Relaxed structures from a DFT study of interstitial Cu at the antiphase boundary on (110) in GaSb (F-43m)

They can include metastable forms, forms that only their symmetry keeps from distorting, and reference structures, such as a clean host or a free molecule. Many lattices were held, and may come from another functional. Learned potentials proposed many of the starting structures, and made any amorphous part.

A periodic cell with the fault and a point defect at one site (1 Cu, 64 Ga and 64 Sb atoms, charge +1), relaxed in r2SCAN:
129
Lattice="8.673 -6.1327 0 8.673 6.1327 0 0 0 34.7238" pbc="T T T"
Ga 6.5 -3.025 1.048
Ga 10.831 -3.029 1.041
Sb 4.336 -1.49 1.045
Sb 8.669 -1.492 1.048
Sb 13.009 -1.512 1.02
Ga 6.513 3.104 1.041
Ga 10.844 3.108 1.048
Sb 8.675 4.64 1.048
Ga 13.008 0.042 3.143
Ga 8.663 -6.091 3.205
Sb 6.5 -4.556 3.227
Sb 10.841 -4.566 3.215
Ga 4.335 0.03 3.212
Ga 8.68 0.042 3.205
Sb 6.502 1.566 3.215
Sb 10.843 1.577 3.227
Ga 6.496 -3.006 5.383
Ga 10.797 -3.009 5.359
Sb 4.335 -1.462 5.405
Sb 8.659 -1.462 5.395
Sb 13.007 -1.413 5.409
Ga 6.545 3.124 5.359
Ga 10.846 3.127 5.383
Sb 8.683 4.671 5.395
Cu 4.333 2.271 6.469
Sb 10.845 1.519 7.507
Sb 15.168 1.519 7.507
Sb 10.747 -4.633 7.556
Sb 6.593 1.501 7.556
Ga 4.334 -0.065 7.687
Ga 8.757 -0.135 7.695
Ga 13.007 -0.04 7.714
Ga 8.583 5.997 7.695
Ga 8.662 -1.479 9.714
Ga 13.007 -1.465 9.679
Ga 4.334 -1.446 9.693
Ga 8.678 4.654 9.714
Sb 6.493 -3.02 9.851
Sb 10.84 -3.015 9.885
Sb 6.5 3.117 9.885
Sb 10.848 3.113 9.851
Sb 13.007 -0.058 11.942
Sb 8.672 -0.043 11.948
Sb 8.669 6.09 11.948
Sb 4.334 -0.05 11.952
Ga 2.167 1.473 11.989
Ga 6.501 1.473 11.989
Ga 10.846 1.477 11.967
Ga 15.168 1.477 11.967
Sb 6.504 -3.103 14.114
Sb 10.839 -3.099 14.126
Ga 4.335 -1.576 14.127
Ga 8.671 -1.569 14.123
Ga 13.007 -1.57 14.127
Sb 6.503 3.034 14.126
Sb 10.838 3.03 14.114
Ga 8.671 4.564 14.123
Sb 4.336 -0.041 16.284
Sb 8.671 -0.041 16.285
Sb 13.008 -0.038 16.286
Ga 2.167 1.488 16.29
Ga 6.504 1.489 16.289
Ga 10.839 1.49 16.284
Ga 15.178 1.489 16.284
Sb 8.673 6.092 16.285
Sb 6.505 -3.11 18.444
Sb 10.842 -3.109 18.447
Ga 4.337 -1.581 18.45
Sb 6.504 3.024 18.447
Sb 10.841 3.023 18.444
Ga 8.673 -1.581 18.45
Ga 13.009 -1.58 18.45
Ga 8.673 4.552 18.45
Sb 4.337 -0.044 20.611
Sb 8.674 -0.044 20.611
Sb 13.01 -0.043 20.611
Ga 2.169 1.486 20.612
Ga 6.505 1.486 20.611
Ga 10.842 1.486 20.609
Ga 15.179 1.486 20.609
Sb 8.674 6.089 20.611
Sb 6.506 -3.131 22.782
Sb 10.843 -3.131 22.783
Ga 4.338 -1.608 22.758
Ga 8.674 -1.607 22.758
Ga 13.011 -1.607 22.758
Sb 6.506 3.002 22.783
Sb 10.842 3.002 22.782
Ga 8.674 4.525 22.758
Sb 8.674 -6.098 24.859
Sb 4.338 0.035 24.859
Sb 8.674 0.035 24.859
Sb 13.011 0.035 24.858
Ga 6.506 -4.549 25.041
Ga 10.843 -4.549 25.042
Ga 6.506 1.583 25.042
Ga 10.843 1.584 25.041
Ga 6.506 -3.119 27.006
Ga 10.843 -3.119 27.006
Ga 6.506 3.014 27.006
Ga 10.843 3.014 27.006
Sb 4.338 -1.57 27.191
Sb 8.675 -1.57 27.191
Sb 13.011 -1.57 27.189
Sb 8.674 4.563 27.191
Ga 8.674 -6.061 29.289
Sb 6.506 -4.536 29.268
Sb 10.842 -4.537 29.268
Ga 4.337 0.071 29.289
Ga 8.674 0.072 29.289
Ga 13.011 0.073 29.286
Sb 6.505 1.595 29.268
Sb 10.842 1.596 29.268
Ga 6.506 -3.022 31.44
Ga 10.841 -3.022 31.438
Sb 4.337 -1.492 31.44
Sb 8.674 -1.492 31.439
Sb 13.01 -1.492 31.435
Ga 6.506 3.111 31.438
Ga 10.841 3.111 31.44
Sb 8.673 4.641 31.439
Ga 8.671 -6.091 33.599
Sb 6.506 -4.557 33.611
Sb 10.839 -4.56 33.606
Ga 4.336 0.046 33.598
Ga 8.674 0.042 33.599
Ga 13.009 0.05 33.589
Sb 6.507 1.572 33.606
Sb 10.84 1.576 33.611

A periodic cell with the fault and a point defect at one site (1 Cu, 64 Ga and 64 Sb atoms, charge +1), relaxed in r2SCAN:
129
Lattice="8.673 -6.1327 0 8.673 6.1327 0 0 0 34.7238" pbc="T T T"
Ga 6.503 -2.994 1.018
Ga 10.844 -2.994 1.018
Sb 4.331 -1.468 1.035
Sb 13.015 -1.468 1.036
Ga 6.503 3.124 1.047
Ga 10.843 3.124 1.047
Sb 8.673 4.663 1.026
Sb 8.673 -1.473 1.05
Ga 8.673 -6.13 3.214
Ga 4.403 -0.01 3.24
Ga 12.944 -0.011 3.241
Ga 8.673 0.066 3.203
Sb 2.235 1.579 3.184
Sb 6.508 1.602 3.228
Sb 10.839 1.602 3.228
Sb 15.111 1.579 3.183
Cu 8.672 -3.784 4.352
Ga 6.464 -2.997 5.431
Ga 10.885 -2.997 5.431
Sb 4.323 -1.461 5.441
Sb 13.026 -1.46 5.441
Sb 8.675 -1.385 5.438
Ga 6.515 3.127 5.399
Ga 10.834 3.127 5.399
Sb 8.675 4.672 5.426
Sb 2.17 1.492 7.525
Sb 6.508 1.507 7.515
Sb 10.84 1.506 7.515
Sb 15.178 1.492 7.525
Ga 4.349 -0.052 7.718
Ga 12.999 -0.052 7.718
Ga 8.674 6.072 7.703
Ga 8.674 -0.039 7.792
Ga 4.335 -1.477 9.686
Ga 8.674 -1.51 9.717
Ga 13.012 -1.477 9.686
Ga 8.674 4.654 9.68
Sb 6.496 -3.038 9.863
Sb 10.851 -3.038 9.863
Sb 6.506 3.104 9.857
Sb 10.841 3.104 9.857
Sb 4.338 -0.066 11.942
Sb 8.673 -0.062 11.948
Sb 13.008 -0.066 11.942
Sb 8.673 6.068 11.937
Ga 2.17 1.455 11.972
Ga 6.504 1.462 11.966
Ga 10.843 1.462 11.966
Ga 15.176 1.455 11.972
Sb 6.505 -3.112 14.112
Sb 10.841 -3.112 14.112
Ga 4.337 -1.582 14.12
Ga 8.673 -1.582 14.123
Ga 13.009 -1.582 14.12
Sb 6.505 3.021 14.11
Sb 10.841 3.022 14.11
Ga 8.673 4.551 14.116
Sb 4.336 -0.047 16.28
Sb 8.673 -0.047 16.282
Sb 13.009 -0.047 16.28
Ga 2.167 1.481 16.278
Ga 6.504 1.482 16.278
Ga 10.841 1.482 16.278
Ga 15.178 1.481 16.278
Sb 8.672 6.084 16.277
Sb 6.504 -3.114 18.438
Sb 10.84 -3.114 18.438
Ga 4.336 -1.584 18.444
Ga 8.672 -1.584 18.446
Ga 13.008 -1.584 18.444
Sb 6.504 3.019 18.438
Sb 10.84 3.02 18.438
Ga 8.672 4.548 18.443
Sb 4.335 -0.043 20.605
Sb 8.672 -0.043 20.606
Sb 13.008 -0.043 20.605
Ga 2.167 1.486 20.603
Ga 6.503 1.486 20.603
Ga 10.84 1.487 20.603
Ga 15.176 1.486 20.603
Sb 8.672 6.089 20.604
Sb 6.503 -3.127 22.774
Sb 10.839 -3.127 22.774
Ga 4.335 -1.603 22.752
Ga 8.671 -1.603 22.753
Ga 13.008 -1.603 22.752
Sb 6.503 3.006 22.775
Sb 10.84 3.006 22.775
Ga 8.671 4.53 22.751
Sb 8.671 -6.089 24.851
Sb 4.335 0.044 24.852
Sb 8.671 0.044 24.852
Sb 13.008 0.044 24.852
Ga 6.503 -4.54 25.033
Ga 10.839 -4.54 25.033
Ga 6.503 1.592 25.035
Ga 10.839 1.592 25.035
Ga 6.503 -3.106 26.995
Ga 10.84 -3.106 26.995
Ga 6.502 3.025 26.998
Ga 10.84 3.026 26.998
Sb 4.335 -1.558 27.186
Sb 8.671 -1.557 27.186
Sb 13.008 -1.558 27.186
Sb 8.671 4.574 27.185
Ga 8.672 -6.045 29.279
Sb 6.503 -4.522 29.258
Sb 10.84 -4.522 29.259
Ga 4.335 0.087 29.281
Ga 8.672 0.089 29.281
Ga 13.009 0.087 29.281
Sb 6.503 1.612 29.264
Sb 10.841 1.612 29.264
Ga 6.504 -3.001 31.423
Ga 10.84 -3.001 31.423
Sb 4.335 -1.472 31.436
Sb 8.672 -1.472 31.434
Sb 13.009 -1.472 31.436
Ga 6.504 3.129 31.432
Ga 10.84 3.129 31.432
Sb 8.672 4.659 31.432
Ga 8.672 -6.059 33.582
Sb 6.502 -4.535 33.592
Sb 10.842 -4.534 33.592
Ga 4.339 0.072 33.59
Ga 8.672 0.061 33.595
Ga 13.005 0.072 33.59
Sb 6.508 1.598 33.607
Sb 10.836 1.598 33.606

A periodic cell with the fault and a point defect at one site (1 Cu, 64 Ga and 64 Sb atoms, charge +1), relaxed in r2SCAN:
129
Lattice="8.673 -6.1327 0 8.673 6.1327 0 0 0 34.7238" pbc="T T T"
Ga 6.462 -3.025 1.038
Ga 10.879 -3.026 1.038
Sb 4.318 -1.487 1.046
Sb 13.022 -1.486 1.046
Sb 8.67 -1.409 1.049
Ga 6.511 3.094 1.066
Ga 10.829 3.094 1.066
Sb 8.67 4.645 1.059
Cu 8.673 -3.826 2.116
Ga 4.4 -0.015 3.235
Ga 12.943 -0.015 3.236
Ga 8.671 0.062 3.274
Sb 2.235 1.575 3.302
Sb 6.505 1.597 3.254
Sb 10.837 1.597 3.254
Sb 15.108 1.576 3.301
Ga 8.672 6.126 3.264
Ga 6.502 -2.971 5.449
Ga 10.842 -2.971 5.449
Sb 8.672 -1.455 5.438
Ga 6.502 3.144 5.419
Ga 10.843 3.144 5.418
Sb 4.329 -1.452 5.451
Sb 13.015 -1.453 5.451
Sb 8.672 4.677 5.462
Sb 2.171 1.515 7.536
Sb 6.508 1.514 7.522
Sb 10.838 1.513 7.522
Sb 15.175 1.515 7.536
Ga 4.34 -0.033 7.719
Ga 8.673 -0.042 7.715
Ga 13.006 -0.034 7.719
Ga 8.673 6.104 7.727
Ga 4.337 -1.468 9.682
Ga 8.674 -1.468 9.683
Ga 13.01 -1.468 9.682
Ga 8.674 4.662 9.684
Sb 6.506 -3.015 9.868
Sb 10.842 -3.015 9.868
Sb 6.505 3.114 9.858
Sb 10.842 3.114 9.858
Sb 4.338 -0.054 11.938
Sb 8.675 -0.052 11.937
Sb 13.011 -0.054 11.938
Sb 8.674 6.079 11.938
Ga 2.17 1.47 11.969
Ga 6.506 1.471 11.965
Ga 10.843 1.471 11.965
Ga 15.179 1.47 11.97
Sb 6.507 -3.102 14.112
Sb 10.843 -3.103 14.111
Ga 4.338 -1.573 14.115
Ga 8.675 -1.573 14.113
Ga 13.011 -1.573 14.115
Sb 6.506 3.03 14.109
Sb 10.843 3.03 14.109
Ga 8.675 4.559 14.113
Sb 4.338 -0.041 16.276
Sb 8.674 -0.041 16.274
Sb 13.011 -0.041 16.276
Ga 2.169 1.488 16.275
Ga 6.506 1.488 16.273
Ga 10.843 1.488 16.273
Ga 15.179 1.488 16.275
Sb 8.674 6.091 16.275
Sb 6.506 -3.109 18.436
Sb 10.842 -3.109 18.436
Ga 4.338 -1.58 18.439
Ga 8.674 -1.579 18.437
Ga 13.01 -1.58 18.439
Sb 6.506 3.024 18.435
Sb 10.842 3.024 18.435
Ga 8.674 4.553 18.438
Sb 4.337 -0.041 20.601
Sb 8.673 -0.041 20.6
Sb 13.01 -0.041 20.601
Ga 2.168 1.488 20.599
Ga 6.505 1.489 20.598
Ga 10.841 1.489 20.598
Ga 15.178 1.488 20.599
Sb 8.673 6.091 20.602
Ga 4.336 -1.604 22.746
Ga 8.673 -1.604 22.743
Ga 13.009 -1.604 22.746
Ga 8.673 4.528 22.746
Sb 6.504 -3.128 22.773
Sb 10.841 -3.128 22.773
Sb 6.504 3.005 22.772
Sb 10.841 3.005 22.773
Sb 4.336 0.039 24.849
Sb 8.672 0.04 24.845
Sb 13.008 0.039 24.849
Sb 8.672 -6.095 24.85
Ga 6.504 -4.547 25.028
Ga 10.84 -4.547 25.029
Ga 6.504 1.588 25.029
Ga 10.84 1.588 25.029
Ga 6.502 -3.117 26.993
Ga 10.84 -3.117 26.993
Ga 6.503 3.016 26.995
Ga 10.839 3.016 26.995
Sb 4.335 -1.568 27.18
Sb 8.671 -1.568 27.175
Sb 13.007 -1.568 27.18
Sb 8.671 4.565 27.183
Ga 8.67 -6.061 29.281
Sb 6.5 -4.539 29.257
Sb 10.841 -4.539 29.257
Ga 4.336 0.071 29.276
Ga 8.67 0.076 29.267
Ga 13.005 0.071 29.276
Sb 6.502 1.599 29.261
Sb 10.839 1.599 29.261
Ga 6.492 -3.03 31.428
Ga 10.849 -3.029 31.427
Sb 4.332 -1.49 31.432
Sb 8.67 -1.513 31.403
Sb 13.008 -1.49 31.432
Ga 6.504 3.111 31.433
Ga 10.837 3.111 31.433
Sb 8.67 4.644 31.437
Ga 8.67 0.057 33.515
Ga 8.67 -6.096 33.604
Sb 6.501 -4.563 33.604
Sb 10.839 -4.563 33.603
Ga 4.341 0.042 33.592
Ga 12.999 0.042 33.591
Sb 6.501 1.581 33.611
Sb 10.839 1.581 33.611

A periodic cell with the fault and a point defect at one site (1 Cu, 64 Ga and 64 Sb atoms, charge +1), relaxed in r2SCAN:
129
Lattice="8.673 -6.1327 0 8.673 6.1327 0 0 0 34.7238" pbc="T T T"
Cu 4.33 2.325 0.013
Ga 6.497 -3.035 1.077
Ga 10.802 -3.025 1.103
Sb 4.337 -1.484 1.077
Sb 8.66 -1.484 1.09
Sb 13.012 -1.404 1.088
Ga 6.546 3.111 1.107
Ga 10.853 3.096 1.077
Sb 8.692 4.648 1.091
Ga 8.667 -6.09 3.269
Sb 10.842 -4.562 3.263
Sb 6.507 -4.549 3.256
Ga 4.338 0.036 3.258
Ga 8.683 0.043 3.269
Ga 13.011 0.059 3.349
Sb 6.506 1.572 3.265
Sb 10.842 1.584 3.257
Ga 6.505 -2.992 5.417
Ga 10.832 -3 5.421
Sb 4.338 -1.465 5.437
Sb 8.672 -1.465 5.44
Ga 6.516 3.133 5.422
Ga 10.843 3.142 5.418
Sb 8.675 4.667 5.441
Sb 13.011 -1.49 5.471
Sb 2.167 1.497 7.519
Sb 6.507 1.497 7.52
Sb 10.842 1.503 7.516
Sb 15.178 1.503 7.516
Ga 8.676 -0.05 7.71
Ga 4.337 -0.05 7.706
Ga 13.01 -0.044 7.721
Ga 8.671 6.082 7.71
Ga 4.337 -1.479 9.672
Ga 8.674 -1.48 9.674
Ga 13.01 -1.479 9.681
Ga 8.672 4.653 9.674
Sb 6.505 -3.028 9.85
Sb 10.841 -3.029 9.851
Sb 6.505 3.104 9.852
Sb 10.841 3.105 9.85
Sb 4.336 -0.063 11.928
Sb 8.673 -0.062 11.929
Sb 13.009 -0.061 11.934
Sb 8.673 6.07 11.929
Ga 2.168 1.461 11.955
Ga 6.504 1.46 11.955
Ga 10.841 1.462 11.955
Ga 15.178 1.461 11.955
Sb 6.505 -3.109 14.099
Sb 10.841 -3.109 14.098
Ga 4.336 -1.58 14.104
Ga 8.673 -1.579 14.104
Ga 13.009 -1.58 14.107
Sb 6.504 3.023 14.098
Sb 10.84 3.024 14.099
Ga 8.672 4.553 14.104
Sb 4.336 -0.043 16.265
Sb 8.673 -0.044 16.265
Sb 13.009 -0.043 16.267
Ga 2.167 1.485 16.262
Ga 6.505 1.485 16.263
Ga 10.84 1.486 16.263
Ga 15.178 1.486 16.263
Sb 8.672 6.089 16.265
Sb 6.504 -3.108 18.424
Sb 10.841 -3.108 18.423
Ga 4.336 -1.579 18.428
Ga 8.672 -1.579 18.428
Ga 13.009 -1.579 18.429
Sb 6.504 3.025 18.423
Sb 10.841 3.025 18.425
Ga 8.672 4.554 18.428
Sb 4.336 -0.038 20.591
Sb 8.672 -0.038 20.591
Sb 13.009 -0.037 20.592
Ga 2.168 1.492 20.585
Ga 6.504 1.492 20.586
Ga 10.84 1.492 20.588
Ga 15.177 1.492 20.588
Sb 8.673 6.095 20.591
Ga 4.336 -1.598 22.736
Ga 8.672 -1.597 22.736
Ga 13.009 -1.596 22.737
Ga 8.673 4.536 22.736
Sb 6.504 -3.121 22.762
Sb 10.841 -3.12 22.758
Sb 6.504 3.013 22.759
Sb 10.84 3.012 22.762
Sb 8.673 -6.084 24.84
Sb 4.336 0.049 24.838
Sb 8.673 0.048 24.84
Sb 13.009 0.05 24.84
Ga 6.506 -4.535 25.019
Ga 10.841 -4.534 25.014
Ga 6.505 1.598 25.014
Ga 10.84 1.598 25.019
Ga 6.505 -3.104 26.984
Ga 10.842 -3.1 26.975
Ga 6.505 3.033 26.975
Ga 10.842 3.029 26.984
Sb 4.337 -1.554 27.17
Sb 8.673 -1.552 27.174
Sb 13.01 -1.552 27.173
Sb 8.674 4.581 27.174
Sb 10.841 -4.517 29.24
Sb 6.507 1.615 29.239
Ga 8.671 -6.039 29.267
Sb 6.502 -4.518 29.254
Ga 4.337 0.096 29.258
Ga 8.677 0.094 29.267
Ga 13.01 0.084 29.273
Sb 10.846 1.616 29.255
Ga 6.509 -3.015 31.431
Ga 10.84 -2.998 31.402
Sb 4.339 -1.475 31.409
Sb 8.669 -1.472 31.42
Sb 13.009 -1.476 31.435
Ga 6.507 3.134 31.401
Ga 10.84 3.12 31.431
Sb 8.679 4.66 31.419
Sb 10.772 -4.56 33.566
Sb 6.503 -4.533 33.613
Ga 4.339 -0.002 33.597
Ga 8.739 -0.011 33.625
Ga 17.279 -0.014 33.625
Ga 13.011 0.066 33.588
Sb 6.573 1.58 33.568
Sb 10.844 1.6 33.613

A periodic cell with the fault and a point defect at one site (1 Cu, 64 Ga and 64 Sb atoms, charge +1), relaxed in r2SCAN:
129
Lattice="8.673 -6.1327 0 8.673 6.1327 0 0 0 34.7238" pbc="T T T"
Cu 2.168 0.075 1.041
Ga 6.565 -3.069 1.072
Ga 10.842 -3.015 1.07
Sb 4.369 -1.509 1.07
Sb 8.677 -1.478 1.069
Sb 13.008 -1.478 1.069
Ga 6.446 3.063 1.073
Ga 10.842 3.088 1.073
Sb 8.642 4.623 1.071
Ga 8.681 0.041 3.248
Ga 13.002 0.041 3.248
Ga 8.662 -6.097 3.263
Sb 6.498 -4.554 3.257
Sb 10.841 -4.53 3.284
Ga 4.348 0.035 3.263
Sb 6.512 1.578 3.258
Sb 10.841 1.585 3.259
Ga 6.503 -2.995 5.414
Sb 4.331 -1.472 5.438
Sb 8.661 -1.455 5.432
Sb 13.023 -1.455 5.432
Ga 6.508 3.138 5.414
Ga 10.842 3.131 5.42
Sb 8.68 4.661 5.437
Ga 10.842 -2.948 5.48
Sb 2.169 1.493 7.526
Sb 6.507 1.505 7.516
Sb 10.843 1.5 7.52
Sb 15.177 1.505 7.516
Ga 4.345 -0.052 7.704
Ga 8.673 -0.048 7.709
Ga 13.012 -0.048 7.71
Ga 8.666 6.081 7.703
Ga 4.339 -1.478 9.674
Ga 8.673 -1.478 9.674
Ga 13.012 -1.478 9.675
Ga 8.674 4.655 9.672
Sb 6.506 -3.028 9.852
Sb 10.843 -3.025 9.855
Sb 6.506 3.105 9.853
Sb 10.843 3.107 9.852
Sb 4.338 -0.062 11.93
Sb 8.675 -0.062 11.93
Sb 13.01 -0.061 11.931
Sb 8.674 6.071 11.929
Ga 2.169 1.462 11.959
Ga 6.506 1.462 11.958
Ga 10.842 1.463 11.958
Ga 15.179 1.462 11.958
Sb 6.506 -3.11 14.102
Sb 10.842 -3.109 14.103
Ga 4.338 -1.579 14.107
Ga 8.674 -1.579 14.107
Ga 13.011 -1.579 14.108
Sb 6.506 3.023 14.102
Sb 10.842 3.023 14.103
Ga 8.674 4.553 14.106
Sb 4.337 -0.046 16.27
Sb 8.674 -0.046 16.27
Sb 13.01 -0.045 16.27
Ga 2.169 1.484 16.268
Ga 6.506 1.484 16.267
Ga 10.842 1.484 16.268
Ga 15.179 1.484 16.267
Sb 8.674 6.087 16.269
Sb 6.506 -3.112 18.43
Sb 10.842 -3.112 18.43
Ga 4.337 -1.583 18.434
Ga 8.674 -1.582 18.433
Ga 13.01 -1.583 18.434
Sb 6.506 3.02 18.43
Sb 10.842 3.021 18.43
Ga 8.674 4.55 18.433
Sb 4.338 -0.044 20.598
Sb 8.674 -0.044 20.598
Sb 13.01 -0.043 20.598
Ga 2.169 1.486 20.593
Ga 6.506 1.487 20.594
Ga 10.842 1.487 20.594
Ga 15.179 1.487 20.594
Sb 8.674 6.089 20.598
Ga 4.337 -1.604 22.744
Ga 8.674 -1.604 22.743
Ga 13.01 -1.604 22.744
Ga 8.674 4.529 22.744
Sb 6.506 -3.129 22.77
Sb 10.842 -3.128 22.768
Sb 6.506 3.004 22.77
Sb 10.842 3.005 22.769
Sb 8.673 -6.094 24.85
Sb 4.338 0.039 24.85
Sb 8.674 0.04 24.848
Sb 13.01 0.04 24.848
Ga 6.505 -4.544 25.027
Ga 10.842 -4.546 25.024
Ga 6.506 1.588 25.027
Ga 10.842 1.59 25.027
Ga 6.506 -3.115 26.992
Ga 10.842 -3.111 26.987
Ga 6.505 3.018 26.992
Ga 10.842 3.019 26.993
Sb 4.338 -1.564 27.184
Sb 8.673 -1.564 27.181
Sb 13.011 -1.563 27.181
Sb 8.673 4.568 27.184
Sb 10.842 -4.547 29.246
Ga 8.665 -6.062 29.286
Sb 6.505 -4.527 29.262
Ga 4.346 0.071 29.286
Ga 8.671 0.078 29.276
Ga 13.012 0.079 29.276
Sb 6.506 1.606 29.262
Sb 10.842 1.599 29.257
Ga 6.502 -3.023 31.438
Ga 10.842 -2.966 31.355
Sb 4.33 -1.494 31.439
Sb 8.659 -1.474 31.441
Sb 13.025 -1.474 31.441
Ga 6.508 3.109 31.439
Ga 10.842 3.102 31.432
Sb 8.68 4.638 31.44
Ga 8.666 -6.094 33.602
Sb 6.5 -4.555 33.613
Sb 10.842 -4.518 33.572
Ga 4.344 0.039 33.602
Ga 8.681 0.043 33.615
Ga 13.002 0.043 33.616
Sb 6.51 1.577 33.613
Sb 10.842 1.586 33.612

A periodic cell with the fault and a point defect at one site (1 Cu, 64 Ga and 64 Sb atoms, charge +1), relaxed in r2SCAN:
129
Lattice="8.673 -6.1327 0 8.673 6.1327 0 0 0 34.7238" pbc="T T T"
Ga 6.515 -3.015 1.093
Ga 10.855 -3.018 1.087
Sb 4.347 -1.486 1.084
Sb 8.685 -1.489 1.077
Sb 13.022 -1.485 1.079
Ga 6.517 3.116 1.09
Ga 10.852 3.116 1.096
Sb 8.684 4.646 1.082
Sb 6.517 -4.556 3.249
Sb 10.853 -4.554 3.248
Ga 8.684 0.046 3.248
Sb 6.517 1.577 3.249
Ga 8.686 -6.086 3.252
Ga 4.348 0.048 3.253
Ga 13.022 0.046 3.251
Sb 10.853 1.576 3.252
Ga 6.517 -2.996 5.401
Ga 10.853 -2.995 5.401
Sb 4.348 -1.471 5.423
Sb 8.684 -1.471 5.42
Sb 13.021 -1.471 5.421
Ga 6.517 3.137 5.401
Ga 10.853 3.137 5.403
Sb 8.685 4.662 5.422
Sb 2.18 1.493 7.499
Sb 6.517 1.493 7.5
Sb 10.854 1.493 7.501
Sb 15.19 1.493 7.5
Ga 4.349 -0.057 7.685
Ga 8.685 -0.057 7.683
Ga 13.022 -0.057 7.685
Ga 8.686 6.076 7.685
Ga 4.347 -1.489 9.65
Ga 8.684 -1.489 9.648
Ga 13.02 -1.489 9.649
Ga 8.684 4.644 9.65
Sb 6.515 -3.038 9.833
Sb 10.852 -3.039 9.833
Sb 6.515 3.095 9.834
Sb 10.852 3.094 9.836
Sb 4.346 -0.075 11.912
Sb 8.682 -0.074 11.91
Sb 13.019 -0.074 11.911
Ga 2.178 1.449 11.933
Ga 10.851 1.45 11.936
Ga 15.187 1.45 11.933
Ga 6.514 1.45 11.934
Sb 8.682 6.058 11.912
Sb 6.513 -3.123 14.083
Sb 10.849 -3.123 14.083
Ga 4.345 -1.593 14.083
Ga 8.681 -1.593 14.081
Ga 13.017 -1.592 14.083
Sb 6.513 3.01 14.084
Sb 10.85 3.01 14.088
Ga 8.681 4.539 14.083
Sb 8.681 -0.059 16.25
Ga 2.175 1.47 16.243
Ga 6.512 1.471 16.245
Ga 10.849 1.471 16.25
Ga 15.187 1.469 16.242
Sb 4.344 -0.059 16.252
Sb 13.017 -0.059 16.252
Sb 8.681 6.071 16.252
Sb 6.512 -3.127 18.41
Sb 10.848 -3.128 18.412
Ga 4.344 -1.598 18.409
Ga 8.68 -1.597 18.406
Ga 13.015 -1.596 18.41
Sb 6.51 3.005 18.415
Sb 10.847 3.007 18.421
Ga 8.678 4.535 18.413
Sb 4.341 -0.065 20.581
Sb 8.677 -0.054 20.577
Sb 13.015 -0.057 20.581
Ga 2.176 1.468 20.568
Ga 6.504 1.474 20.577
Ga 10.848 1.471 20.583
Ga 15.182 1.474 20.569
Sb 8.677 6.075 20.581
Ga 8.698 -1.668 22.674
Ga 4.345 -1.612 22.734
Ga 13.016 -1.613 22.723
Ga 8.653 4.533 22.736
Sb 10.867 -3.163 22.758
Sb 6.504 -3.149 22.755
Sb 6.503 2.988 22.758
Sb 10.828 3.014 22.757
Sb 8.682 -6.106 24.848
Sb 4.337 0.02 24.843
Sb 8.641 0.011 24.789
Sb 13.031 0.012 24.846
Ga 6.521 -4.557 25.01
Ga 10.848 -4.557 25.029
Ga 6.489 1.594 25.028
Ga 10.885 1.59 24.983
Ga 6.459 -3.176 27.005
Ga 10.872 -3.149 27.007
Ga 6.51 2.995 27.013
Ga 10.854 3.076 27.013
Cu 9.757 0.816 27.104
Sb 4.354 -1.561 27.196
Sb 8.67 -1.626 27.191
Sb 13.019 -1.572 27.195
Sb 8.661 4.576 27.198
Ga 8.693 -6.06 29.313
Sb 6.524 -4.537 29.292
Sb 10.856 -4.535 29.284
Ga 13.049 0.043 29.316
Ga 4.336 0.062 29.325
Sb 6.504 1.598 29.286
Ga 8.665 0.068 29.35
Sb 10.904 1.624 29.351
Ga 6.516 -3.025 31.472
Ga 10.868 -3.037 31.472
Sb 4.353 -1.486 31.473
Sb 8.7 -1.503 31.473
Sb 13.024 -1.493 31.473
Ga 6.509 3.1 31.48
Ga 10.825 3.169 31.546
Sb 8.655 4.664 31.47
Sb 10.854 -4.555 33.642
Sb 6.518 -4.544 33.643
Ga 4.35 0.048 33.649
Ga 8.682 0.047 33.641
Ga 13.029 0.049 33.641
Sb 6.517 1.578 33.644
Ga 8.681 -6.078 33.651
Sb 10.854 1.573 33.652
